Relaxed crystal structures

TlCu2S2 (I4/mmm), relaxed in PBE:
{"group": "I4/mmm", "cell": {"a": 3.792, "c": 13.772}, "sites": [["Tl", "2a", 0, 0, 0], ["Cu", "4d", 0, 0.5, 0.25], ["S", "4e", 0, 0, 0.3513]]}

CsCu4S3 (P4/mmm), relaxed in PBE:
{"group": "P4/mmm", "cell": {"a": 3.992, "c": 9.73}, "sites": [["Cs", "1a", 0, 0, 0], ["Cu", "4i", 0, 0.5, 0.3517], ["S", "1b", 0, 0, 0.5], ["S", "2h", 0.5, 0.5, 0.2318]]}

CsCu2S2 (I4/mmm), relaxed in PBE:
{"group": "I4/mmm", "cell": {"a": 3.944, "c": 14.237}, "sites": [["Cs", "2a", 0, 0, 0], ["Cu", "4d", 0, 0.5, 0.25], ["S", "4e", 0, 0, 0.3414]]}

NaCu4S4 (P-3m1), relaxed in PBE:
{"group": "P-3m1", "cell": {"a": 3.83, "c": 12.244}, "sites": [["Na", "1a", 0, 0, 0], ["S", "2d", "1/3", "2/3", 0.1609], ["Cu", "2d", "2/3", "1/3", 0.187], ["Cu", "2d", "1/3", "2/3", 0.3533], ["S", "2c", 0, 0, 0.4132]]}

RbCu4S4 (P-3m1), relaxed in PBE:
{"group": "P-3m1", "cell": {"a": 3.858, "c": 13.273}, "sites": [["Rb", "1a", 0, 0, 0], ["S", "2d", "1/3", "2/3", 0.1884], ["Cu", "2d", "2/3", "1/3", 0.2118], ["Cu", "2d", "1/3", "2/3", 0.3654], ["S", "2c", 0, 0, 0.4199]]}

Ba4Cu2S3 (P-3m1), relaxed in PBE:
{"group": "P-3m1", "cell": {"a": 4.494, "c": 15.764}, "sites": [["Cu", "2d", "1/3", "2/3", -0.0036], ["Ba", "2c", 0, 0, 0.1428], ["S", "2d", "1/3", "2/3", 0.2621], ["Ba", "2d", "2/3", "1/3", 0.3811], ["S", "1b", 0, 0, 0.5]]}

Ba2CuS (P-3m1), relaxed in PBE:
{"group": "P-3m1", "cell": {"a": 4.46, "c": 16.221}, "sites": [["Cu", "2d", "1/3", "2/3", -0.0025], ["Ba", "2c", 0, 0, 0.137], ["S", "2d", "1/3", "2/3", 0.2644], ["Ba", "2d", "2/3", "1/3", 0.369]]}

Ba7Cu4S4 (P-3m1), relaxed in PBE:
{"group": "P-3m1", "cell": {"a": 4.52, "c": 27.496}, "sites": [["Ba", "1a", 0, 0, 0], ["S", "2d", "1/3", "2/3", 0.0678], ["Ba", "2d", "2/3", "1/3", 0.1354], ["S", "2c", 0, 0, 0.2036], ["Ba", "2d", "1/3", "2/3", 0.271], ["Cu", "2c", 0, 0, 0.3543], ["Cu", "2d", "2/3", "1/3", 0.3538], ["Ba", "2d", "1/3", "2/3", 0.4256]]}

BaCu (P63/mmc), relaxed in PBE:
{"group": "P6_3/mmc", "cell": {"a": 4.493, "c": 16.493}, "sites": [["Ba", "4f", "1/3", "2/3", 0.125], ["Cu", "2b", 0, 0, 0.25], ["Cu", "2d", "1/3", "2/3", 0.75]]}

KCu2S2 (I4/mmm), relaxed in PBE:
{"group": "I4/mmm", "cell": {"a": 3.856, "c": 13.256}, "sites": [["K", "2a", 0, 0, 0], ["Cu", "4d", 0, 0.5, 0.25], ["S", "4e", 0, 0, 0.352]]}

La4Cu2S3 (P-3m1), relaxed in PBE:
{"group": "P-3m1", "cell": {"a": 4.182, "c": 14.388}, "sites": [["Cu", "2d", "1/3", "2/3", -0.0001], ["La", "2c", 0, 0, 0.1452], ["S", "2d", "1/3", "2/3", 0.2654], ["La", "2d", "2/3", "1/3", 0.3804], ["S", "1b", 0, 0, 0.5]]}

Sr7Cu4S4 (P-3m1), relaxed in PBE:
{"group": "P-3m1", "cell": {"a": 4.302, "c": 25.943}, "sites": [["Sr", "1a", 0, 0, 0], ["S", "2d", "1/3", "2/3", 0.0672], ["Sr", "2d", "2/3", "1/3", 0.1343], ["S", "2c", 0, 0, 0.2016], ["Sr", "2d", "1/3", "2/3", 0.2693], ["Cu", "2c", 0, 0, 0.3537], ["Cu", "2d", "2/3", "1/3", 0.3533], ["Sr", "2d", "1/3", "2/3", 0.4288]]}
